Relaxed structures from a DFT study of an adlayer of atomic F on Si-terminated TaSi2(10-12)

They can include metastable forms and reference structures, such as a clean host or a free molecule. Learned potentials proposed many of the starting structures, and made any amorphous part.

A slab (F12Si60Ta27), relaxed in rev-vdW-DF2 with the first 45 atoms held:
99
Lattice="14.3049 0 0 -4.6427 10.6756 0 0 0 22.5" pbc="T T F"
Si 10.787 1.638 6
Si 6.519 2.264 6.038
Si -0.298 5.197 6
Si 9.74 5.822 6.038
Si 2.923 8.755 6
Si -1.344 9.381 6.038
Si 13.721 0.529 6.488
Si 2.636 4.087 6.488
Si 5.857 7.646 6.488
Ta 8.317 0.564 6.88
Si 4.068 1.101 6.86
Ta 11.538 4.123 6.88
Si 7.289 4.66 6.86
Ta 0.454 7.681 6.88
Si 10.509 8.218 6.86
Ta 0.257 3.004 7.31
Ta 3.478 6.563 7.31
Ta 6.698 10.121 7.31
Ta 1.67 0.107 7.74
Ta 4.891 3.665 7.74
Ta 8.112 7.224 7.74
Si 9.069 3.049 7.759
Si -2.015 6.607 7.759
Si 1.205 10.166 7.759
Si 12.182 1.921 8.132
Si 1.098 5.48 8.132
Si 4.319 9.038 8.132
Si 6.761 2.045 8.581
Si 2.493 2.671 8.62
Si 9.981 5.604 8.581
Si 5.714 6.229 8.62
Si -1.103 9.162 8.581
Si 8.935 9.788 8.62
Si 9.695 0.936 9.069
Si -1.389 4.494 9.069
Si 1.831 8.053 9.069
Si 0.042 1.508 9.442
Si 3.263 5.067 9.442
Si 6.483 8.625 9.442
Ta 4.291 0.971 9.461
Ta 7.512 4.53 9.461
Ta 10.733 8.088 9.461
Ta 10.536 3.411 9.891
Ta -0.548 6.97 9.891
Ta 2.672 10.528 9.891
Ta 11.949 0.536 10.285
Si 5.051 3.437 10.286
Ta 0.854 4.036 10.266
Si 8.271 7.024 10.316
Ta 4.092 7.645 10.324
Si -2.825 10.572 10.312
Si 8.176 2.322 10.692
Si 11.375 5.88 10.688
Si 0.306 9.425 10.684
Si 4.91 10.21 11.139
Si 12.779 3.104 11.197
Si 1.711 6.658 11.214
Si 9.132 9.601 11.23
Si 2.684 2.445 11.255
Si 5.908 6.058 11.285
Si 5.669 1.343 11.739
Si 8.865 4.949 11.744
Si -2.239 8.492 11.773
Ta 0.25 1.408 12.004
Ta 3.531 4.954 11.968
Ta 6.712 8.564 11.972
Si 10.34 1.897 12.13
Si -0.747 5.455 12.142
Si 2.466 9.035 12.084
Ta 6.5 3.799 12.32
Ta 3.344 0.202 12.351
Ta 9.732 7.387 12.394
Ta 7.95 0.837 12.806
Ta 11.105 4.391 12.805
Ta 0.06 7.955 12.815
Si 12.154 0.262 12.886
Si 1.237 4.344 12.854
Si 4.371 7.819 12.987
Si 4.184 2.773 13.23
Si 7.375 6.399 13.239
Si -3.652 9.995 13.299
Si 8.726 3.177 13.509
Si -2.306 6.677 13.515
Si 0.933 10.274 13.518
Si 12.493 2.442 13.789
F 0.895 2.912 13.76
Si 5.286 10.109 13.825
Si 2.977 6.229 14.106
F 9.861 8.88 14.312
F 1.495 7.025 14.427
F -2.402 10.36 14.431
F 6.567 0.356 14.684
F 9.681 3.96 14.686
F -1.317 7.49 14.664
F 3.94 2.538 14.823
F 6.994 5.977 14.77
F 12.948 2.23 15.332
F 5.633 9.786 15.379
F 3.334 5.846 15.616

A slab (F15Si60Ta27), relaxed in rev-vdW-DF2 with the first 45 atoms held:
102
Lattice="14.3049 0 0 -4.6427 10.6756 0 0 0 22.5" pbc="T T F"
Si 10.787 1.638 6
Si 6.519 2.264 6.038
Si -0.298 5.197 6
Si 9.74 5.822 6.038
Si 2.923 8.755 6
Si -1.344 9.381 6.038
Si 13.721 0.529 6.488
Si 2.636 4.087 6.488
Si 5.857 7.646 6.488
Ta 8.317 0.564 6.88
Si 4.068 1.101 6.86
Ta 11.538 4.123 6.88
Si 7.289 4.66 6.86
Ta 0.454 7.681 6.88
Si 10.509 8.218 6.86
Ta 0.257 3.004 7.31
Ta 3.478 6.563 7.31
Ta 6.698 10.121 7.31
Ta 1.67 0.107 7.74
Ta 4.891 3.665 7.74
Ta 8.112 7.224 7.74
Si 9.069 3.049 7.759
Si -2.015 6.607 7.759
Si 1.205 10.166 7.759
Si 12.182 1.921 8.132
Si 1.098 5.48 8.132
Si 4.319 9.038 8.132
Si 6.761 2.045 8.581
Si 2.493 2.671 8.62
Si 9.981 5.604 8.581
Si 5.714 6.229 8.62
Si -1.103 9.162 8.581
Si 8.935 9.788 8.62
Si 9.695 0.936 9.069
Si -1.389 4.494 9.069
Si 1.831 8.053 9.069
Si 0.042 1.508 9.442
Si 3.263 5.067 9.442
Si 6.483 8.625 9.442
Ta 4.291 0.971 9.461
Ta 7.512 4.53 9.461
Ta 10.733 8.088 9.461
Ta 10.536 3.411 9.891
Ta -0.548 6.97 9.891
Ta 2.672 10.528 9.891
Ta 0.859 4.048 10.244
Ta 11.931 0.522 10.264
Si 5.07 3.478 10.334
Si 8.278 7.017 10.322
Ta 4.099 7.637 10.268
Si -2.829 10.56 10.341
Si 8.19 2.295 10.681
Si 11.405 5.875 10.677
Si 0.342 9.446 10.688
Si 12.796 3.05 11.127
Si 4.917 10.181 11.108
Si 1.679 6.634 11.216
Si 9.13 9.619 11.226
Si 2.651 2.424 11.274
Si 5.903 6.012 11.331
Si -2.114 8.428 11.604
Si 5.642 1.364 11.848
Si 8.871 4.95 11.781
Ta 0.256 1.36 12.034
Ta 3.441 4.98 12.033
Ta 6.741 8.555 11.957
Si 10.394 1.906 12.213
Si -0.697 5.434 12.152
Si 2.536 9.007 12.169
Ta 3.351 0.17 12.348
Ta 9.796 7.398 12.356
Ta 6.545 3.778 12.502
Ta 7.99 0.831 12.767
Si 1.057 3.873 12.845
Ta 11.171 4.418 12.779
Ta 0.097 7.994 12.807
Si 12.211 0.312 12.87
Si 4.397 7.527 12.857
Si 4.074 2.83 13.228
Si 7.475 6.456 13.272
Si -2.247 6.703 13.483
Si 8.856 3.121 13.644
Si -1.195 2.956 13.743
Si 5.221 9.902 13.701
Si 1.035 10.312 13.651
F 10.094 8.921 14.1
Si -3.843 10.599 14.111
F 6.26 3.848 14.435
Si 2.598 5.792 14.427
F 1.344 6.991 14.399
F -2.16 10.405 14.373
F -1.358 7.602 14.629
F 3.798 2.354 14.75
F 9.822 4.07 14.661
F 8.438 2.009 14.862
F 7.304 6.26 14.864
F 5.738 0.022 15.226
F -0.995 2.649 15.317
F 5.496 9.656 15.276
F 1.828 4.748 15.397
F 3.577 6.501 15.49
F 0.348 0.213 15.61

A slab (F15Si60Ta27), relaxed in rev-vdW-DF2 with the first 45 atoms held:
102
Lattice="14.3049 0 0 -4.6427 10.6756 0 0 0 22.5" pbc="T T F"
Si 10.787 1.638 6
Si 6.519 2.264 6.038
Si -0.298 5.197 6
Si 9.74 5.822 6.038
Si 2.923 8.755 6
Si -1.344 9.381 6.038
Si 13.721 0.529 6.488
Si 2.636 4.087 6.488
Si 5.857 7.646 6.488
Ta 8.317 0.564 6.88
Si 4.068 1.101 6.86
Ta 11.538 4.123 6.88
Si 7.289 4.66 6.86
Ta 0.454 7.681 6.88
Si 10.509 8.218 6.86
Ta 0.257 3.004 7.31
Ta 3.478 6.563 7.31
Ta 6.698 10.121 7.31
Ta 1.67 0.107 7.74
Ta 4.891 3.665 7.74
Ta 8.112 7.224 7.74
Si 9.069 3.049 7.759
Si -2.015 6.607 7.759
Si 1.205 10.166 7.759
Si 12.182 1.921 8.132
Si 1.098 5.48 8.132
Si 4.319 9.038 8.132
Si 6.761 2.045 8.581
Si 2.493 2.671 8.62
Si 9.981 5.604 8.581
Si 5.714 6.229 8.62
Si -1.103 9.162 8.581
Si 8.935 9.788 8.62
Si 9.695 0.936 9.069
Si -1.389 4.494 9.069
Si 1.831 8.053 9.069
Si 0.042 1.508 9.442
Si 3.263 5.067 9.442
Si 6.483 8.625 9.442
Ta 4.291 0.971 9.461
Ta 7.512 4.53 9.461
Ta 10.733 8.088 9.461
Ta 10.536 3.411 9.891
Ta -0.548 6.97 9.891
Ta 2.672 10.528 9.891
Ta 11.922 0.521 10.268
Si 5.062 3.457 10.318
Ta 0.865 4.044 10.258
Si 8.282 7.014 10.321
Ta 4.09 7.645 10.271
Si -2.829 10.567 10.352
Si 11.397 5.877 10.7
Si 0.348 9.436 10.699
Si 8.195 2.313 10.754
Si 12.778 3.049 11.143
Si 4.914 10.203 11.133
Si 1.696 6.613 11.213
Si 9.138 9.616 11.231
Si 5.894 6.045 11.289
Si 2.692 2.459 11.352
Si 8.9 4.952 11.646
Si -2.14 8.439 11.644
Si 5.69 1.35 11.749
Ta 0.258 1.368 12.039
Ta 6.737 8.543 11.956
Si 10.37 1.876 12.119
Ta 3.489 4.983 12.071
Si -0.723 5.42 12.156
Si 2.563 9.018 12.155
Ta 3.348 0.195 12.371
Ta 6.606 3.825 12.366
Ta 9.765 7.396 12.365
Ta 11.1 4.382 12.8
Ta 0.097 7.931 12.809
Si 12.212 0.289 12.851
Ta 7.969 0.869 12.881
Si 1.044 3.88 12.86
Si 4.41 7.49 12.864
Si 4.294 2.852 13.279
Si 7.373 6.338 13.291
Si -2.285 6.675 13.486
Si 0.959 10.243 13.499
Si 5.149 9.809 13.712
Si -1.192 3.005 13.766
F 10.05 8.92 14.123
Si -3.873 10.595 14.116
F 1.315 6.924 14.421
F -2.192 10.399 14.39
Si 8.061 3.485 14.502
Si 2.584 5.755 14.457
F 9.653 4.132 14.562
F -1.374 7.54 14.643
F 6.492 0.328 14.718
F 8.622 1.895 14.768
F 3.932 2.335 14.782
F 7.118 6.424 14.898
F -0.96 2.703 15.337
F 5.483 9.576 15.28
F 1.874 4.699 15.455
F 3.561 6.505 15.496
F 0.313 0.224 15.612
F 7.59 3.807 15.991

A slab (F15Si60Ta27), relaxed in rev-vdW-DF2 with the first 45 atoms held:
102
Lattice="14.3049 0 0 -4.6427 10.6756 0 0 0 22.5" pbc="T T F"
Si 10.787 1.638 6
Si 6.519 2.264 6.038
Si -0.298 5.197 6
Si 9.74 5.822 6.038
Si 2.923 8.755 6
Si -1.344 9.381 6.038
Si 13.721 0.529 6.488
Si 2.636 4.087 6.488
Si 5.857 7.646 6.488
Ta 8.317 0.564 6.88
Si 4.068 1.101 6.86
Ta 11.538 4.123 6.88
Si 7.289 4.66 6.86
Ta 0.454 7.681 6.88
Si 10.509 8.218 6.86
Ta 0.257 3.004 7.31
Ta 3.478 6.563 7.31
Ta 6.698 10.121 7.31
Ta 1.67 0.107 7.74
Ta 4.891 3.665 7.74
Ta 8.112 7.224 7.74
Si 9.069 3.049 7.759
Si -2.015 6.607 7.759
Si 1.205 10.166 7.759
Si 12.182 1.921 8.132
Si 1.098 5.48 8.132
Si 4.319 9.038 8.132
Si 6.761 2.045 8.581
Si 2.493 2.671 8.62
Si 9.981 5.604 8.581
Si 5.714 6.229 8.62
Si -1.103 9.162 8.581
Si 8.935 9.788 8.62
Si 9.695 0.936 9.069
Si -1.389 4.494 9.069
Si 1.831 8.053 9.069
Si 0.042 1.508 9.442
Si 3.263 5.067 9.442
Si 6.483 8.625 9.442
Ta 4.291 0.971 9.461
Ta 7.512 4.53 9.461
Ta 10.733 8.088 9.461
Ta 10.536 3.411 9.891
Ta -0.548 6.97 9.891
Ta 2.672 10.528 9.891
Ta 0.865 4.041 10.248
Ta 11.918 0.526 10.325
Si 5.052 3.451 10.311
Si 8.279 7.035 10.328
Ta 4.084 7.646 10.259
Si -2.841 10.559 10.344
Si 8.179 2.3 10.719
Si 11.405 5.88 10.693
Si 0.34 9.434 10.698
Si 12.781 3.035 11.147
Si 1.699 6.607 11.203
Si 9.159 9.606 11.202
Si 4.913 10.205 11.153
Si 2.69 2.442 11.316
Si 5.9 6.053 11.272
Si -2.134 8.44 11.643
Si 8.914 4.968 11.677
Si 5.669 1.346 11.762
Ta 0.273 1.361 12.032
Ta 6.734 8.572 11.966
Si 10.289 1.928 12.08
Ta 3.495 4.966 12.066
Si -0.706 5.424 12.139
Si 2.549 9.007 12.135
Ta 6.555 3.826 12.341
Ta 3.314 0.192 12.379
Ta 9.765 7.403 12.39
Si 1.081 3.899 12.831
Ta 11.136 4.392 12.793
Si 4.365 7.42 12.832
Ta 0.111 7.92 12.81
Ta 7.942 0.824 12.879
Si 12.308 0.203 13
Si 4.258 2.829 13.265
Si 7.389 6.369 13.251
Si -2.268 6.699 13.474
Si 0.926 10.236 13.5
Si 8.688 3.299 13.687
Si 4.969 9.607 13.73
Si -1.072 3.096 13.777
F 10.07 8.929 14.13
Si -3.865 10.612 14.107
F 1.334 6.897 14.413
F -2.182 10.393 14.402
F 11.797 0.707 14.492
Si 2.605 5.727 14.454
F -1.356 7.53 14.649
F 6.522 0.334 14.681
F 8.705 1.949 14.749
F 9.787 4.176 14.653
F 3.944 2.335 14.785
F 7.095 6.145 14.836
F 5.198 9.39 15.313
F -0.801 2.894 15.353
F 1.897 4.67 15.449
F 3.584 6.473 15.493
F 0.334 0.259 15.603

A slab (F15Si60Ta27), relaxed in rev-vdW-DF2 with the first 45 atoms held:
102
Lattice="14.3049 0 0 -4.6427 10.6756 0 0 0 22.5" pbc="T T F"
Si 10.787 1.638 6
Si 6.519 2.264 6.038
Si -0.298 5.197 6
Si 9.74 5.822 6.038
Si 2.923 8.755 6
Si -1.344 9.381 6.038
Si 13.721 0.529 6.488
Si 2.636 4.087 6.488
Si 5.857 7.646 6.488
Ta 8.317 0.564 6.88
Si 4.068 1.101 6.86
Ta 11.538 4.123 6.88
Si 7.289 4.66 6.86
Ta 0.454 7.681 6.88
Si 10.509 8.218 6.86
Ta 0.257 3.004 7.31
Ta 3.478 6.563 7.31
Ta 6.698 10.121 7.31
Ta 1.67 0.107 7.74
Ta 4.891 3.665 7.74
Ta 8.112 7.224 7.74
Si 9.069 3.049 7.759
Si -2.015 6.607 7.759
Si 1.205 10.166 7.759
Si 12.182 1.921 8.132
Si 1.098 5.48 8.132
Si 4.319 9.038 8.132
Si 6.761 2.045 8.581
Si 2.493 2.671 8.62
Si 9.981 5.604 8.581
Si 5.714 6.229 8.62
Si -1.103 9.162 8.581
Si 8.935 9.788 8.62
Si 9.695 0.936 9.069
Si -1.389 4.494 9.069
Si 1.831 8.053 9.069
Si 0.042 1.508 9.442
Si 3.263 5.067 9.442
Si 6.483 8.625 9.442
Ta 4.291 0.971 9.461
Ta 7.512 4.53 9.461
Ta 10.733 8.088 9.461
Ta 10.536 3.411 9.891
Ta -0.548 6.97 9.891
Ta 2.672 10.528 9.891
Ta 11.929 0.52 10.26
Si 5.071 3.46 10.321
Ta 0.864 4.043 10.255
Si 8.284 7.008 10.329
Ta 4.095 7.641 10.27
Si -2.829 10.559 10.348
Si 8.19 2.333 10.741
Si 11.391 5.874 10.695
Si 0.342 9.432 10.695
Si 12.784 3.045 11.132
Si 4.915 10.202 11.139
Si 1.693 6.612 11.215
Si 9.141 9.616 11.235
Si 2.678 2.452 11.324
Si 5.896 6.03 11.295
Si -2.138 8.43 11.64
Si 8.873 4.945 11.737
Si 5.665 1.353 11.758
Ta 0.267 1.366 12.035
Ta 6.737 8.567 11.954
Si 10.375 1.873 12.12
Ta 3.487 4.983 12.062
Si -0.718 5.421 12.148
Si 2.542 8.97 12.142
Ta 3.345 0.191 12.365
Ta 6.577 3.796 12.386
Ta 9.783 7.395 12.364
Si 12.219 0.319 12.845
Ta 7.971 0.839 12.809
Ta 11.127 4.358 12.785
Ta 0.09 7.931 12.816
Si 1.059 3.893 12.857
Si 4.432 7.533 12.867
Si 7.407 6.42 13.229
Si 4.227 2.838 13.258
Si -2.288 6.644 13.501
Si 0.976 10.246 13.483
Si -1.167 2.987 13.757
Si 5.192 9.94 13.754
F 10.072 8.921 14.122
Si -3.858 10.596 14.114
Si 2.612 5.776 14.447
F 1.324 6.93 14.42
F -2.177 10.409 14.394
Si 8.553 2.626 14.602
F 7.238 3.717 14.579
F 9.815 3.768 14.59
F -1.361 7.537 14.633
F 6.531 0.351 14.684
F 3.962 2.36 14.792
F 7.135 6.275 14.819
F -0.973 2.673 15.331
F 5.566 9.598 15.292
F 1.918 4.713 15.45
F 3.581 6.543 15.485
F 0.323 0.225 15.609
F 8.584 2.275 16.159

A slab (F18Si60Ta27), relaxed in rev-vdW-DF2 with the first 45 atoms held:
105
Lattice="14.3049 0 0 -4.6427 10.6756 0 0 0 22.5" pbc="T T F"
Si 10.787 1.638 6
Si 6.519 2.264 6.038
Si -0.298 5.197 6
Si 9.74 5.822 6.038
Si 2.923 8.755 6
Si -1.344 9.381 6.038
Si 13.721 0.529 6.488
Si 2.636 4.087 6.488
Si 5.857 7.646 6.488
Ta 8.317 0.564 6.88
Si 4.068 1.101 6.86
Ta 11.538 4.123 6.88
Si 7.289 4.66 6.86
Ta 0.454 7.681 6.88
Si 10.509 8.218 6.86
Ta 0.257 3.004 7.31
Ta 3.478 6.563 7.31
Ta 6.698 10.121 7.31
Ta 1.67 0.107 7.74
Ta 4.891 3.665 7.74
Ta 8.112 7.224 7.74
Si 9.069 3.049 7.759
Si -2.015 6.607 7.759
Si 1.205 10.166 7.759
Si 12.182 1.921 8.132
Si 1.098 5.48 8.132
Si 4.319 9.038 8.132
Si 6.761 2.045 8.581
Si 2.493 2.671 8.62
Si 9.981 5.604 8.581
Si 5.714 6.229 8.62
Si -1.103 9.162 8.581
Si 8.935 9.788 8.62
Si 9.695 0.936 9.069
Si -1.389 4.494 9.069
Si 1.831 8.053 9.069
Si 0.042 1.508 9.442
Si 3.263 5.067 9.442
Si 6.483 8.625 9.442
Ta 4.291 0.971 9.461
Ta 7.512 4.53 9.461
Ta 10.733 8.088 9.461
Ta 10.536 3.411 9.891
Ta -0.548 6.97 9.891
Ta 2.672 10.528 9.891
Ta 0.863 4.043 10.242
Ta 4.073 7.654 10.247
Ta 11.922 0.525 10.336
Si 5.065 3.472 10.345
Si 8.277 7.032 10.375
Si -2.832 10.547 10.357
Si 8.181 2.308 10.703
Si 11.417 5.901 10.688
Si 0.345 9.416 10.695
Si 12.788 3.03 11.137
Si 5.914 6.049 11.238
Si 1.695 6.612 11.179
Si 9.174 9.561 11.227
Si 4.936 10.201 11.153
Si 2.681 2.43 11.32
Si 8.946 4.959 11.593
Si 5.705 1.376 11.718
Si -2.144 8.433 11.701
Ta 0.259 1.343 12.026
Ta 3.473 4.96 12.036
Ta 6.706 8.514 12.022
Si 10.291 1.92 12.069
Si -0.695 5.417 12.146
Si 2.506 9.088 12.205
Ta 3.393 0.198 12.366
Ta 6.601 3.848 12.393
Ta 9.842 7.347 12.417
Si 1.085 3.886 12.817
Ta 11.173 4.425 12.764
Si 4.289 7.374 12.789
Ta 0.148 7.913 12.813
Ta 7.936 0.874 12.865
Si 12.324 0.149 13.015
Si 4.252 2.821 13.269
Si 8.825 3.211 13.644
Si -2.126 6.688 13.659
Si 4.865 9.553 13.682
Si 0.841 10.241 13.735
Si -1.072 3.091 13.761
F 6.759 5.408 14.136
Si 7.22 7.061 14.107
F 10.192 8.951 14.109
Si -3.81 10.634 14.107
F 8.877 6.728 14.349
Si 2.622 5.661 14.44
F 1.354 6.827 14.374
F -2.132 10.478 14.408
F 11.773 0.667 14.483
F 9.838 4.181 14.614
F 6.576 0.479 14.652
F 8.808 1.92 14.77
F 3.982 2.439 14.829
F 0.427 9.177 14.968
F -2.073 7.056 15.24
F -0.825 2.895 15.34
F 4.939 9.5 15.291
F 1.9 4.613 15.433
F 3.61 6.395 15.478
F 0.355 0.271 15.595
F 6.822 7.424 15.605

A slab (F18Si60Ta27), relaxed in rev-vdW-DF2 with the first 45 atoms held:
105
Lattice="14.3049 0 0 -4.6427 10.6756 0 0 0 22.5" pbc="T T F"
Si 10.787 1.638 6
Si 6.519 2.264 6.038
Si -0.298 5.197 6
Si 9.74 5.822 6.038
Si 2.923 8.755 6
Si -1.344 9.381 6.038
Si 13.721 0.529 6.488
Si 2.636 4.087 6.488
Si 5.857 7.646 6.488
Ta 8.317 0.564 6.88
Si 4.068 1.101 6.86
Ta 11.538 4.123 6.88
Si 7.289 4.66 6.86
Ta 0.454 7.681 6.88
Si 10.509 8.218 6.86
Ta 0.257 3.004 7.31
Ta 3.478 6.563 7.31
Ta 6.698 10.121 7.31
Ta 1.67 0.107 7.74
Ta 4.891 3.665 7.74
Ta 8.112 7.224 7.74
Si 9.069 3.049 7.759
Si -2.015 6.607 7.759
Si 1.205 10.166 7.759
Si 12.182 1.921 8.132
Si 1.098 5.48 8.132
Si 4.319 9.038 8.132
Si 6.761 2.045 8.581
Si 2.493 2.671 8.62
Si 9.981 5.604 8.581
Si 5.714 6.229 8.62
Si -1.103 9.162 8.581
Si 8.935 9.788 8.62
Si 9.695 0.936 9.069
Si -1.389 4.494 9.069
Si 1.831 8.053 9.069
Si 0.042 1.508 9.442
Si 3.263 5.067 9.442
Si 6.483 8.625 9.442
Ta 4.291 0.971 9.461
Ta 7.512 4.53 9.461
Ta 10.733 8.088 9.461
Ta 10.536 3.411 9.891
Ta -0.548 6.97 9.891
Ta 2.672 10.528 9.891
Ta 0.864 4.043 10.238
Ta 4.071 7.65 10.248
Ta 11.917 0.519 10.333
Si 5.059 3.49 10.341
Si 8.266 7.022 10.368
Si -2.832 10.559 10.356
Si 8.178 2.314 10.708
Si 11.41 5.892 10.693
Si 0.334 9.412 10.704
Si 12.803 3.025 11.127
Si 4.934 10.182 11.148
Si 5.914 6.051 11.243
Si 1.675 6.612 11.223
Si 9.176 9.573 11.218
Si 2.679 2.443 11.321
Si 8.937 4.97 11.635
Si 5.712 1.407 11.663
Si -2.141 8.445 11.682
Ta 0.263 1.338 12.03
Si 10.294 1.901 12.044
Ta 3.472 4.957 12.033
Ta 6.709 8.515 12.023
Si -0.676 5.429 12.116
Si 2.479 9.04 12.123
Ta 3.388 0.219 12.373
Ta 6.589 3.853 12.396
Ta 9.799 7.367 12.418
Si 1.08 3.879 12.815
Ta 11.194 4.358 12.761
Si 4.274 7.362 12.799
Ta 7.896 0.842 12.854
Ta 0.108 7.928 12.919
Si 12.326 0.143 13.017
Si 4.239 2.808 13.284
Si -2.264 6.636 13.475
Si 8.822 3.225 13.628
Si 0.886 10.428 13.641
Si 4.857 9.533 13.686
Si -1.058 3.048 13.772
Si 7.202 7.056 14.113
F 10.169 8.973 14.133
Si -3.815 10.65 14.125
F 6.727 5.409 14.153
F 1.317 6.724 14.417
F 8.853 6.726 14.375
F -2.14 10.474 14.422
F 11.771 0.661 14.484
Si 2.623 5.608 14.454
F 9.848 4.146 14.624
F 6.536 0.657 14.669
F 8.839 1.893 14.712
F -1.352 7.455 14.658
F 0.77 9.13 14.75
F 3.983 2.499 14.863
F 4.948 9.511 15.294
F -0.794 2.878 15.353
F 1.949 4.531 15.449
F 3.598 6.372 15.486
F 0.359 0.291 15.616
F 6.794 7.436 15.605

A slab (F18Si60Ta27), relaxed in rev-vdW-DF2 with the first 45 atoms held:
105
Lattice="14.3049 0 0 -4.6427 10.6756 0 0 0 22.5" pbc="T T F"
Si 10.787 1.638 6
Si 6.519 2.264 6.038
Si -0.298 5.197 6
Si 9.74 5.822 6.038
Si 2.923 8.755 6
Si -1.344 9.381 6.038
Si 13.721 0.529 6.488
Si 2.636 4.087 6.488
Si 5.857 7.646 6.488
Ta 8.317 0.564 6.88
Si 4.068 1.101 6.86
Ta 11.538 4.123 6.88
Si 7.289 4.66 6.86
Ta 0.454 7.681 6.88
Si 10.509 8.218 6.86
Ta 0.257 3.004 7.31
Ta 3.478 6.563 7.31
Ta 6.698 10.121 7.31
Ta 1.67 0.107 7.74
Ta 4.891 3.665 7.74
Ta 8.112 7.224 7.74
Si 9.069 3.049 7.759
Si -2.015 6.607 7.759
Si 1.205 10.166 7.759
Si 12.182 1.921 8.132
Si 1.098 5.48 8.132
Si 4.319 9.038 8.132
Si 6.761 2.045 8.581
Si 2.493 2.671 8.62
Si 9.981 5.604 8.581
Si 5.714 6.229 8.62
Si -1.103 9.162 8.581
Si 8.935 9.788 8.62
Si 9.695 0.936 9.069
Si -1.389 4.494 9.069
Si 1.831 8.053 9.069
Si 0.042 1.508 9.442
Si 3.263 5.067 9.442
Si 6.483 8.625 9.442
Ta 4.291 0.971 9.461
Ta 7.512 4.53 9.461
Ta 10.733 8.088 9.461
Ta 10.536 3.411 9.891
Ta -0.548 6.97 9.891
Ta 2.672 10.528 9.891
Ta 0.864 4.045 10.236
Ta 11.921 0.518 10.333
Ta 4.087 7.637 10.25
Si -2.843 10.548 10.343
Si 5.083 3.484 10.362
Si 8.261 7.018 10.373
Si 8.175 2.3 10.71
Si 11.408 5.894 10.69
Si 0.329 9.438 10.69
Si 12.808 3.031 11.132
Si 4.946 10.183 11.136
Si 1.693 6.628 11.202
Si 9.172 9.563 11.216
Si 2.65 2.412 11.268
Si 5.968 5.999 11.268
Si 5.607 1.341 11.681
Si 8.928 4.969 11.652
Si -2.172 8.43 11.662
Ta 0.263 1.331 12.029
Si 10.336 1.89 12.023
Ta 3.459 4.965 12.035
Ta 6.704 8.499 12.026
Si -0.67 5.416 12.123
Si 2.522 9.055 12.18
Ta 3.339 0.172 12.356
Ta 9.797 7.361 12.436
Ta 6.596 3.735 12.515
Si 1.1 3.887 12.813
Ta 11.232 4.392 12.765
Si 4.301 7.363 12.789
Ta 0.099 7.948 12.787
Ta 7.816 0.981 12.882
Si 12.348 0.121 13.017
Si 4.104 2.807 13.236
Si -2.193 6.674 13.488
Si 9.032 3.238 13.589
Si 4.816 9.551 13.6
Si 0.958 10.243 13.665
Si -1.033 3.072 13.775
Si 7.189 7.021 14.106
F 10.184 8.963 14.141
Si -3.799 10.64 14.119
F 6.52 2.287 14.162
F 6.757 5.353 14.188
Si 2.598 5.723 14.434
F 8.848 6.726 14.389
F 1.38 6.944 14.387
F -2.115 10.469 14.414
F 11.764 0.668 14.461
F 8.912 1.921 14.691
F 9.948 4.169 14.67
F -1.313 7.529 14.666
F 3.772 2.415 14.772
F 4.841 9.668 15.203
F 1.109 10.49 15.26
F -0.779 2.866 15.352
F 1.821 4.7 15.414
F 3.615 6.403 15.481
F 0.386 0.291 15.61
F 6.743 7.422 15.583

A slab (F18Si60Ta27), relaxed in rev-vdW-DF2 with the first 45 atoms held:
105
Lattice="14.3049 0 0 -4.6427 10.6756 0 0 0 22.5" pbc="T T F"
Si 10.787 1.638 6
Si 6.519 2.264 6.038
Si -0.298 5.197 6
Si 9.74 5.822 6.038
Si 2.923 8.755 6
Si -1.344 9.381 6.038
Si 13.721 0.529 6.488
Si 2.636 4.087 6.488
Si 5.857 7.646 6.488
Ta 8.317 0.564 6.88
Si 4.068 1.101 6.86
Ta 11.538 4.123 6.88
Si 7.289 4.66 6.86
Ta 0.454 7.681 6.88
Si 10.509 8.218 6.86
Ta 0.257 3.004 7.31
Ta 3.478 6.563 7.31
Ta 6.698 10.121 7.31
Ta 1.67 0.107 7.74
Ta 4.891 3.665 7.74
Ta 8.112 7.224 7.74
Si 9.069 3.049 7.759
Si -2.015 6.607 7.759
Si 1.205 10.166 7.759
Si 12.182 1.921 8.132
Si 1.098 5.48 8.132
Si 4.319 9.038 8.132
Si 6.761 2.045 8.581
Si 2.493 2.671 8.62
Si 9.981 5.604 8.581
Si 5.714 6.229 8.62
Si -1.103 9.162 8.581
Si 8.935 9.788 8.62
Si 9.695 0.936 9.069
Si -1.389 4.494 9.069
Si 1.831 8.053 9.069
Si 0.042 1.508 9.442
Si 3.263 5.067 9.442
Si 6.483 8.625 9.442
Ta 4.291 0.971 9.461
Ta 7.512 4.53 9.461
Ta 10.733 8.088 9.461
Ta 10.536 3.411 9.891
Ta -0.548 6.97 9.891
Ta 2.672 10.528 9.891
Ta 0.839 4.057 10.231
Ta 4.077 7.635 10.23
Ta 11.934 0.534 10.345
Si 5.046 3.451 10.359
Si 8.274 6.998 10.375
Si -2.81 10.585 10.351
Si 8.195 2.314 10.695
Si 11.431 5.864 10.703
Si 0.328 9.451 10.7
Si 12.776 3.053 11.131
Si 4.948 10.169 11.109
Si 5.914 6.039 11.239
Si 1.694 6.61 11.211
Si 9.139 9.541 11.21
Si 2.702 2.465 11.292
Si 8.976 4.909 11.648
Si -2.134 8.475 11.634
Si 5.66 1.399 11.759
Ta 0.253 1.376 11.994
Ta 6.727 8.502 12.015
Ta 3.457 4.936 12.079
Si -0.75 5.461 12.148
Si 10.338 1.96 12.172
Si 2.558 8.983 12.154
Ta 3.358 0.203 12.422
Ta 6.61 3.82 12.369
Ta 9.879 7.368 12.405
Ta 7.976 0.813 12.742
Si 1.103 3.848 12.793
Si 4.333 7.362 12.786
Ta 0.11 7.975 12.808
Ta 11.226 4.419 12.862
Si 12.276 0.197 13.045
Si -3.86 9.934 13.495
Si 1.065 10.294 13.61
Si -1.106 2.866 13.719
Si -2.292 6.865 13.71
Si 4.913 9.584 13.669
Si 8.633 3.053 13.785
Si 4.47 3.282 13.851
F 3.688 1.761 14.082
F 6.847 5.455 14.134
Si 7.267 7.101 14.126
F -2.299 10.184 14.266
Si 2.562 5.719 14.429
F 8.926 6.855 14.399
F 1.341 6.955 14.374
F 11.808 0.577 14.578
F 9.783 3.962 14.619
F -1.213 7.777 14.659
F -2.386 5.571 14.814
F 8.417 1.851 14.95
F 9.669 9.662 14.901
F 5.77 0.024 15.183
F -0.807 2.699 15.295
F 4.92 9.473 15.275
F 4.655 3.579 15.424
F 1.737 4.709 15.388
F 3.538 6.427 15.492
F 6.819 7.47 15.606
